Relaxed surfaces of RhMg4LiF12 (I41md)

Miller indices refer to the conventional cell with roughly a = 6.5 Å, c = 18.4 Å. A slab's termination, or an adsorbate's site, needn't be the most stable one. Unless it was free, the lattice is the bulk crystal's, which may come from another functional.

A (100) slab (96 F, 8 Li, 32 Mg and 8 Rh atoms), relaxed in r2SCAN:
144
Lattice="6.5778 0 0 0 18.2919 0 0 0 28.1245" pbc="T T F"
F 0 13.739 7.155
F 3.289 10.636 7.81
F 3.289 13.788 7.8
F 3.289 16.803 7.797
F 3.289 1.543 7.87
F 3.289 7.653 7.866
Mg 3.289 12.31 8.917
F 1.222 0.047 9.034
Mg 3.289 0.015 8.971
F 5.355 0.047 9.034
F 1.345 5.978 8.973
F 5.233 5.978 8.973
F 1.291 9.174 9.044
F 5.287 9.174 9.044
F 1.261 12.128 9.015
F 5.317 12.128 9.015
Rh 0 13.713 9.035
Mg 3.289 15.304 8.952
F 1.243 3.099 9.056
F 5.335 3.099 9.056
Mg 3.289 6.167 9.135
Rh 3.289 9.186 9.083
F 1.236 15.295 9.058
F 5.342 15.295 9.058
Mg 0 1.594 9.152
Li 3.289 2.744 9.157
Mg 0 16.835 9.167
Mg 0 4.587 9.27
Li 0 7.524 9.34
Mg 0 10.63 9.332
F 3.289 10.758 10.339
F 3.289 13.721 10.328
F 3.289 16.763 10.322
F 3.289 4.62 10.357
F 3.289 7.643 10.445
F 3.289 1.412 10.479
F 0 13.664 11.086
F 0 16.77 11.137
F 0 1.563 11.17
F 0 4.64 11.211
F 0 7.612 11.201
F 0 10.59 11.19
Mg 3.289 13.743 12.311
Li 3.289 16.597 12.26
Mg 3.289 1.413 12.381
F 1.999 3.066 12.352
F 4.579 3.066 12.352
Rh 3.289 4.585 12.356
F 2.03 6.131 12.392
F 4.548 6.131 12.392
Mg 3.289 7.738 12.438
F 2.019 9.197 12.428
F 4.559 9.197 12.428
Mg 3.289 10.768 12.361
Li 0 12.098 12.441
F 2.012 12.207 12.443
F 4.566 12.207 12.443
Mg 0 15.1 12.377
F 1.935 15.175 12.406
F 4.643 15.175 12.406
Rh 0 18.282 12.424
F 1.956 18.269 12.418
F 4.622 18.269 12.418
Mg 0 3.14 12.497
Mg 0 6.178 12.539
Mg 0 9.183 12.533
F 0 1.533 13.691
F 0 4.616 13.733
F 0 16.754 13.698
F 0 7.648 13.752
F 0 10.643 13.828
F 0 13.718 13.818
F 3.289 1.497 14.297
F 3.289 4.572 14.307
F 3.289 7.608 14.426
F 3.289 10.679 14.433
F 3.289 13.762 14.391
F 3.289 16.794 14.373
Mg 3.289 0.037 15.592
Mg 3.289 12.286 15.628
Mg 3.289 15.324 15.586
F 1.27 0.051 15.696
F 5.308 0.051 15.696
Li 3.289 2.952 15.683
F 1.277 3.061 15.682
F 5.301 3.061 15.682
F 1.354 6.029 15.719
Mg 3.289 5.954 15.748
F 5.224 6.029 15.719
F 1.333 9.123 15.707
Rh 3.289 9.136 15.701
F 5.245 9.123 15.707
Mg 0 10.559 15.744
F 1.259 15.277 15.732
F 5.319 15.277 15.732
Mg 0 16.884 15.686
Mg 0 1.622 15.764
Mg 0 4.597 15.813
F 1.29 12.212 15.773
F 5.288 12.212 15.773
Rh 0 13.731 15.768
Li 0 7.451 15.864
F 3.289 1.444 16.934
F 3.289 13.786 16.914
F 3.289 16.758 16.924
F 3.289 4.518 17.038
F 3.289 7.624 16.988
F 3.289 10.709 16.954
F 0 10.558 17.646
F 0 16.789 17.68
F 0 1.612 17.785
F 0 4.575 17.796
F 0 7.617 17.802
F 0 13.766 17.767
Mg 3.289 1.484 18.792
Li 3.289 16.67 18.784
Mg 3.289 13.733 18.854
Rh 0 0.04 19.041
Mg 3.289 7.689 18.957
Mg 3.289 10.74 18.973
Li 0 11.89 18.967
Mg 0 15.313 18.989
F 1.998 0.028 19.081
F 4.58 0.028 19.081
F 2.028 2.982 19.11
F 4.55 2.982 19.11
Rh 3.289 4.567 19.089
F 2.053 6.149 19.066
F 4.524 6.149 19.066
F 2.066 9.193 19.09
F 4.511 9.193 19.09
F 2.046 12.245 19.068
F 4.532 12.245 19.068
Mg 0 3.164 19.208
Mg 0 6.158 19.172
Mg 0 9.161 19.154
F 1.944 15.124 19.151
F 4.633 15.124 19.151
F 0 1.49 20.315
F 0 4.642 20.324
F 0 7.657 20.327
F 0 10.689 20.254
F 0 16.799 20.259
F 3.289 4.593 20.97

A (101) slab (48 F, 4 Li, 16 Mg and 4 Rh atoms), relaxed in r2SCAN with the first 28 atoms held:
72
Lattice="6.5778 0 0 -3.2889 9.7193 0 0 0 26.3233" pbc="T T F"
Mg 0 8.639 10.932
F -2.025 8.655 10.937
F 2.025 8.655 10.937
F 3.289 3.627 11.211
Mg 0 0.402 11.464
F 0 6.759 11.606
Li 3.289 1.62 11.902
F 1.271 1.773 11.957
F 5.307 1.773 11.957
F 3.289 6.497 12.286
Mg 0 3.223 12.479
F 0 9.529 12.689
Mg 3.289 4.536 12.951
F -1.353 4.571 12.964
F 1.353 4.571 12.964
Li 0 5.923 13.45
F 3.289 9.377 13.36
F 3.289 2.727 13.714
F -1.33 7.48 14.01
F 1.33 7.48 14.01
Rh 3.289 7.492 14.014
F 0 2.554 14.39
Mg 0 8.839 14.499
F 3.289 5.624 14.712
F 2 0.644 15.047
F 4.578 0.644 15.047
Mg 0 0.742 15.082
F 0 5.393 15.404
F 0 1.948 7.093
F 3.289 5.024 7.55
F 2.016 0.12 7.683
F 4.561 0.12 7.683
Li 0 8.369 7.67
Rh 0 0.109 7.801
F 0 4.912 8.219
Mg 3.289 1.423 8.485
F 3.289 7.996 8.511
F 2.019 2.901 8.716
F 4.559 2.901 8.716
Mg 0 3.102 8.723
F 0 7.628 9.222
Rh 3.289 4.36 9.326
F 0 1.129 9.5
F 2.035 5.79 9.901
F 4.543 5.79 9.901
Mg 0 5.767 9.954
F 3.289 0.695 10.171
Mg 3.289 7.28 10.402
F 0 3.865 10.536
Rh 3.289 2.077 15.556
F 3.289 8.542 15.707
F 2.033 3.521 16.034
F 4.545 3.521 16.034
Mg 0 3.611 16.104
F 0 8.203 16.295
Mg 3.289 5.019 16.749
F 0 1.699 16.801
F -2.039 6.456 17.139
F 2.039 6.456 17.139
Mg 0 6.371 17.205
F 3.289 1.385 17.386
Mg 3.289 7.9 17.621
F 0 4.494 17.759
Li 0 8.993 18.036
F -2.045 9.239 18.209
F 2.045 9.239 18.209
F 3.289 4.154 18.419
Mg 0 1.028 18.687
F 0 7.369 18.808
Mg 3.289 2.424 19.061
F 1.548 1.863 19.5
F 5.03 1.863 19.5

A (211) slab (96 F, 8 Li, 32 Mg and 8 Rh atoms), relaxed in r2SCAN with the first 71 atoms held:
144
Lattice="10.2607 0 0 3.9355 13.2789 0 0 0 28.3908" pbc="T T F"
F 6.111 0.894 11.499
F 3.717 2.397 11.479
Li 10.741 5.116 11.541
F 7.828 7.995 11.672
F 5.404 9.402 11.665
Rh 9.064 12.464 11.806
F 8.847 2.209 11.983
F 6.402 3.679 11.963
Mg 3.243 6.432 12.034
F 8.122 10.737 12.134
F 10.571 9.297 12.15
Mg 7.942 0.525 12.307
F 1.272 3.494 12.458
F 9.027 4.97 12.508
Rh 6.042 7.766 12.532
F 13.261 10.575 12.623
F 10.85 12.072 12.606
Mg 10.642 1.811 12.788
F 3.896 4.825 12.894
F 11.79 6.275 12.979
Mg 8.855 9.106 13.033
F 5.677 11.809 13.023
F 9.658 0.089 13.099
Mg 3.053 3.084 13.264
F 6.659 6.119 13.395
F 4.273 7.562 13.429
Mg 11.555 10.392 13.514
F 8.425 13.13 13.534
F 2.087 1.364 13.58
Li 5.61 4.302 13.72
F 9.403 7.386 13.9
F 7.024 8.854 13.885
Mg 3.967 11.665 13.99
F 7.208 1.166 14.057
F 4.763 2.558 14.089
Mg 8.373 5.618 14.212
F 12.154 8.66 14.404
F 9.761 10.163 14.383
Li 6.524 12.883 14.446
F 9.936 2.483 14.576
F 7.512 3.89 14.57
Rh 11.173 6.951 14.711
Mg 5.351 0.92 14.938
F 4.631 9.975 14.887
F 12.446 11.446 14.868
F 10.23 5.225 15.038
F 2.419 3.784 15.055
Mg 3.725 8.291 15.212
Rh 8.151 2.253 15.437
F 7.316 11.26 15.363
F 4.81 12.736 15.412
F 5.108 5.062 15.528
F 2.697 6.56 15.51
Mg 6.425 9.577 15.693
F 9.94 12.591 15.799
F 3.637 0.762 15.883
Mg 10.964 3.593 15.938
F 7.785 6.297 15.928
F 5.441 7.856 16.003
Mg 9.097 10.85 16.169
F 8.768 0.606 16.3
F 6.381 2.049 16.334
Mg 3.403 4.879 16.419
F 10.534 7.617 16.438
F 8.13 9.131 16.485
Li 11.654 12.068 16.624
F 1.251 1.873 16.804
F 9.133 3.342 16.79
Mg 6.075 6.152 16.895
F 2.991 8.932 16.961
F 10.807 10.325 16.993
F 3.783 3.992 7.177
F 11.563 4.925 7.988
F 13.133 12.271 8.277
F 4.045 6.394 8.494
F 1.809 0.14 8.745
F 9.854 1.676 8.65
Mg 10.676 3.386 8.712
Rh 3.118 4.677 8.81
F 6.841 7.637 8.96
F 2.202 2.883 9.176
F 4.642 1.425 9.312
Mg 5.764 6.125 9.38
F 9.575 8.82 9.426
Mg 11.593 11.807 9.357
Rh 0.066 -0.001 9.577
F 4.93 4.351 9.639
F 7.283 2.785 9.767
Mg 8.489 7.304 9.891
F 12.118 10.092 9.864
Mg 2.922 1.276 10.035
F 7.534 5.576 10.109
F 9.825 11.847 10.059
F 9.829 4.115 10.162
F 4.6 11.528 10.384
Mg 5.525 2.635 10.531
Mg 11.163 8.475 10.466
F 12.451 13.078 10.546
F 2.397 5.421 10.587
F 10.205 6.8 10.675
F 7.299 12.772 10.92
F 1.067 1.051 10.957
Li 3.471 9.795 11.025
Mg 8.13 3.891 11.117
F 5.09 6.724 11.144
F 2.668 8.08 11.167
Mg 6.219 11.173 11.407
Mg 0.228 0.066 17.126
F 1.585 4.689 17.262
Li 8.505 7.305 17.343
F 3.989 3.18 17.39
F 13.621 11.637 17.446
F 5.824 10.182 17.541
Rh 2.988 1.447 17.67
F 4.256 5.967 17.732
F 6.673 4.42 17.818
Mg 11.522 8.803 17.84
F 8.474 11.498 17.954
F 6.006 12.995 17.97
Mg 5.806 2.723 18.079
F 6.979 7.093 18.25
F 9.398 5.772 18.288
Rh 3.973 9.985 18.407
F 11.127 12.859 18.397
F 4.774 1.088 18.538
Mg 8.495 4.11 18.56
F 9.816 0.836 18.723
F 11.61 7.252 18.858
Mg 6.696 11.375 18.905
F 7.458 2.451 19.044
Mg 11.221 5.359 19.028
F 12.449 9.885 19.203
F 2.276 2.056 19.346
F 4.409 8.339 19.321
Li 3.567 6.666 19.358
Mg 9.429 12.645 19.364
F 10.147 3.747 19.48
F 4.96 11.033 19.738
Mg 8.17 0.703 19.826
F 2.582 5.242 19.919
Li 10.679 1.989 20.08
F 7.821 12.081 20.234
F 6.531 0.206 20.692
F 9.289 1.456 21.102
